Relaxed surfaces of Sc2Ir6B (Fm-3m)

Miller indices refer to the conventional cell with roughly a = 8.0 Å. A slab's termination, or an adsorbate's site, needn't be the most stable one. Unless it was free, the lattice is the bulk crystal's, which may come from another functional.

A (111) slab (3 B, 18 Ir and 6 Sc atoms), relaxed in PBEsol:
27
Lattice="5.6367 0 0 -2.8183 4.8815 0 0 0 26.4916" pbc="T T F"
Sc 2.818 1.627 7.436
Ir 0 1.754 7.557
Ir -1.299 4.005 7.557
Ir 1.299 4.005 7.557
B 0 0 8.62
Ir 1.468 0.848 9.835
Ir 4.168 0.848 9.835
Ir 2.818 3.186 9.835
Sc 0 3.254 9.824
Ir 2.818 0.062 12.044
Ir 1.463 2.41 12.044
Ir 4.174 2.41 12.044
Sc 0 0 12.103
B 0 3.254 13.246
Ir 0 1.565 14.447
Sc 2.818 1.627 14.389
Ir -1.463 4.099 14.447
Ir 1.463 4.099 14.447
Ir 1.35 0.779 16.657
Ir 4.287 0.779 16.657
Sc 0 3.254 16.668
Ir 2.818 3.323 16.657
B 2.818 1.627 17.872
Ir -1.299 2.504 18.934
Ir 1.299 2.504 18.934
Ir 0 4.755 18.934
Sc 0 0 19.055

A (110) slab (4 B, 24 Ir and 8 Sc atoms), relaxed in PBEsol:
36
Lattice="5.6367 0 0 0 7.9715 0 0 0 26.0683" pbc="T T F"
Ir 1.401 0 7.654
Ir 4.236 0 7.654
B 2.818 3.986 8.697
Ir 2.818 1.933 8.832
Ir 2.818 6.038 8.832
Sc 0 2 8.868
Sc 0 5.972 8.868
Ir 1.453 0 10.222
Ir 4.183 0 10.222
Ir 1.379 3.986 10.202
Ir 4.258 3.986 10.202
Sc 2.818 2.01 11.622
Ir 0 2.066 11.614
Ir 0 5.905 11.614
Sc 2.818 5.961 11.622
B 0 0 11.69
Ir 1.347 3.986 12.956
Ir 4.29 3.986 12.956
Ir 1.472 0 13.112
Ir 4.165 0 13.112
Sc 0 1.975 14.446
B 2.818 3.986 14.378
Sc 0 5.996 14.446
Ir 2.818 1.92 14.454
Ir 2.818 6.052 14.454
Ir 1.365 3.986 15.846
Ir 4.272 3.986 15.846
Ir 1.44 0 15.866
Ir 4.197 0 15.866
Sc 2.818 1.986 17.201
Ir 0 2.053 17.237
Ir 0 5.919 17.237
Sc 2.818 5.986 17.201
B 0 0 17.372
Ir 1.417 3.986 18.415
Ir 4.219 3.986 18.415

A (331) slab (6 B, 36 Ir and 12 Sc atoms), relaxed in PBEsol:
54
Lattice="5.6367 0 0 2.8183 12.2849 0 0 0 24.9924" pbc="T T F"
Sc 2.819 1.997 7.561
Ir 5.637 1.991 7.669
Ir 4.246 8.153 7.68
Ir 7.029 8.152 7.68
B 2.819 12.217 7.847
Ir 1.321 4.127 8.388
Ir 4.316 4.127 8.389
Ir 2.819 10.261 8.421
Sc 5.637 10.35 8.434
Ir 2.819 6.557 9.249
Ir 1.451 0.296 9.3
Ir 4.186 0.296 9.299
Sc 5.637 6.437 9.299
B 2.818 4.561 9.73
Ir 2.819 2.511 10.203
Sc 5.637 2.587 10.229
Ir 4.176 8.716 10.209
Ir 7.097 8.716 10.209
Sc 2.818 10.993 11.126
Ir 5.637 11.065 11.099
Ir 1.362 4.871 11.186
Ir 4.275 4.871 11.186
B 5.637 9.071 11.625
Ir 1.47 0.958 11.968
Ir 4.166 0.958 11.968
Ir 5.637 7.045 12.042
Sc 2.818 7.107 12.05
Sc 2.818 3.239 12.943
Ir 5.636 3.3 12.95
Ir 4.166 9.387 13.024
Ir 7.107 9.387 13.024
B 5.637 1.274 13.367
Ir 1.362 5.475 13.806
Ir 4.275 5.475 13.806
Ir 2.818 11.565 13.894
Sc 5.637 11.637 13.866
Ir 1.46 1.629 14.784
Ir 4.176 1.629 14.783
Ir 2.818 7.834 14.789
Sc 5.636 7.758 14.764
B 2.818 5.784 15.263
Ir 2.818 3.788 15.743
Sc 5.636 3.909 15.694
Ir 4.186 10.049 15.693
Ir 7.087 10.049 15.693
Ir 2.818 0.085 16.571
Ir 4.316 6.218 16.604
Ir 6.957 6.218 16.604
Sc 2.818 12.28 16.558
B 5.636 10.413 17.146
Ir 1.391 2.193 17.313
Ir 4.245 2.193 17.313
Ir 5.637 8.354 17.324
Sc 2.818 8.348 17.431

A (311) slab (5 B, 30 Ir and 10 Sc atoms), relaxed in PBEsol:
45
Lattice="5.6367 0 0 -2.8183 9.3474 0 0 0 25.7605" pbc="T T F"
Sc 0 3.477 7.586
Ir -1.3 8.034 7.613
Ir 1.3 8.034 7.613
Ir 2.818 3.243 7.682
B 0 0.073 7.919
Ir 0 6.021 8.622
Sc 2.818 5.954 8.606
Ir 1.44 1.311 8.712
Ir 4.197 1.311 8.712
Ir 1.449 3.786 9.856
Ir 4.188 3.786 9.856
Sc 0 8.512 9.926
Ir 2.818 8.494 9.898
B 0 5.115 10.488
Ir 2.818 1.739 11.03
Sc 0 1.695 11.078
Ir -1.477 6.421 11.1
Ir 1.477 6.421 11.1
Sc 2.818 4.243 12.298
Ir -1.465 8.876 12.257
Ir 1.465 8.876 12.257
Ir 0 4.223 12.353
B 2.818 0.85 12.88
Ir 2.818 6.823 13.407
Ir 1.353 2.171 13.504
Ir 4.284 2.171 13.504
Sc 0 6.804 13.463
Sc 0 0.004 14.682
Ir -1.342 4.626 14.661
Ir 1.342 4.626 14.661
Ir 0 9.308 14.731
B 2.818 5.932 15.272
Sc 2.818 2.535 15.834
Ir 0 2.553 15.862
Ir -1.37 7.261 15.904
Ir 1.37 7.261 15.904
Ir 1.44 0.388 17.049
Ir 4.197 0.388 17.049
Ir 2.818 5.026 17.138
Sc 0 5.093 17.154
B 0 1.627 17.842
Ir 1.518 3.013 18.147
Ir 4.118 3.013 18.147
Ir 0 7.804 18.078
Sc 2.818 7.57 18.175
